Relaxed crystal structures

K3LuBr6 (R3), relaxed in r2SCAN0:
{"group": "R3", "cell": {"a": 7.981, "c": 20.316}, "sites": [["K", "3a", 0, 0, 0], ["K", "3a", 0, 0, 0.2087], ["K", "3a", 0, 0, 0.4913], ["Lu", "3a", 0, 0, 0.7018], ["Br", "9b", 0.0225, 0.4067, 0.4423], ["Br", "9b", 0.0757, 0.6971, 0.286]]}

Rb3LuBr6 (R3), relaxed in r2SCAN0:
{"group": "R3", "cell": {"a": 8.282, "c": 20.472}, "sites": [["Rb", "3a", 0, 0, 0], ["Rb", "3a", 0, 0, 0.2164], ["Rb", "3a", 0, 0, 0.4925], ["Lu", "3a", 0, 0, 0.7102], ["Br", "9b", 0.0314, 0.4211, 0.4502], ["Br", "9b", 0.0897, 0.7058, 0.2957]]}

Cs3LuBr6 (R-3), relaxed in r2SCAN0:
{"group": "R-3", "cell": {"a": 8.813, "c": 19.616}, "sites": [["Cs", "3a", 0, 0, 0], ["Cs", "6c", 0, 0, 0.264], ["Lu", "3b", 0, 0, 0.5], ["Br", "18f", 0.047, 0.2749, 0.5809]]}

Rb3YBr6 (R3), relaxed in r2SCAN0:
{"group": "R3", "cell": {"a": 8.32, "c": 20.702}, "sites": [["Rb", "3a", 0, 0, 0], ["Rb", "3a", 0, 0, 0.2149], ["Rb", "3a", 0, 0, 0.492], ["Y", "3a", 0, 0, 0.7083], ["Br", "9b", 0.0267, 0.4161, 0.4481], ["Br", "9b", 0.0854, 0.7023, 0.2927]]}

Rb3LaBr6 (R3), relaxed in r2SCAN0:
{"group": "R3", "cell": {"a": 8.436, "c": 21.32}, "sites": [["Rb", "3a", 0, 0, 0], ["Rb", "3a", 0, 0, 0.2121], ["Rb", "3a", 0, 0, 0.4916], ["La", "3a", 0, 0, 0.7045], ["Br", "9b", 0.0112, 0.3982, 0.4428], ["Br", "9b", 0.0727, 0.6895, 0.2844]]}

Cs3LaBr6 (R3), relaxed in r2SCAN0:
{"group": "R3", "cell": {"a": 8.821, "c": 21.575}, "sites": [["Cs", "3a", 0, 0, 0], ["Cs", "3a", 0, 0, 0.2198], ["Cs", "3a", 0, 0, 0.4918], ["La", "3a", 0, 0, 0.7126], ["Br", "9b", 0.0232, 0.4157, 0.4505], ["Br", "9b", 0.0883, 0.6988, 0.2947]]}

K3AcBr6 (R3), relaxed in r2SCAN0:
{"group": "R3", "cell": {"a": 8.202, "c": 21.291}, "sites": [["K", "3a", 0, 0, 0], ["K", "3a", 0, 0, 0.2068], ["K", "3a", 0, 0, 0.493], ["Ac", "3a", 0, 0, 0.6996], ["Br", "9b", 0.9919, 0.371, 0.4374], ["Br", "9b", 0.0528, 0.675, 0.2744]]}

K3AcBr6 (R-3), relaxed in r2SCAN0:
{"group": "R-3", "cell": {"a": 8.156, "c": 22.59}, "sites": [["Ac", "3a", 0, 0, 0], ["K", "3b", 0, 0, 0.5], ["K", "6c", 0, 0, 0.3055], ["Br", "18f", 0.286, 0.9483, 0.072]]}

K3AcBr6 (C2/m), relaxed in r2SCAN0:
{"group": "C2/m", "cell": {"a": 8.202, "b": 14.044, "c": 7.739, "beta": 109.32}, "sites": [["Ac", "2a", 0, 0, 0], ["K", "2d", 0, 0.5, 0.5], ["K", "4h", 0, 0.1823, 0.5], ["Br", "4i", 0.7893, 0, 0.2572], ["Br", "8j", 0.234, 0.1518, 0.2419]]}

Rb3LaBr6 (R-3), relaxed in r2SCAN0:
{"group": "R-3", "cell": {"a": 8.247, "c": 23.528}, "sites": [["La", "3a", 0, 0, 0], ["Rb", "3b", 0, 0, 0.5], ["Rb", "6c", 0, 0, 0.2985], ["Br", "18f", 0.2579, 0.9307, 0.0689]]}

K3AcBr6 (P-6m2), relaxed in r2SCAN0:
{"group": "P-6m2", "cell": {"a": 9.632, "c": 4.704}, "sites": [["K", "3j", 0.4756, 0.5244, 0], ["Ac", "1b", 0, 0, 0.5], ["Br", "3j", 0.8673, 0.1327, 0], ["Br", "3k", 0.1956, 0.8044, 0.5]]}

K3AcBr6 (C2/m), relaxed in r2SCAN0:
{"group": "C2/m", "cell": {"a": 14.443, "b": 8.489, "c": 8.249, "beta": 125.2}, "sites": [["Ac", "2a", 0, 0, 0], ["K", "2d", 0, 0.5, 0.5], ["K", "4i", 0.2492, 0, 0.7056], ["Br", "4i", 0.2353, 0, 0.0887], ["Br", "8j", 0.9186, 0.246, 0.6793]]}
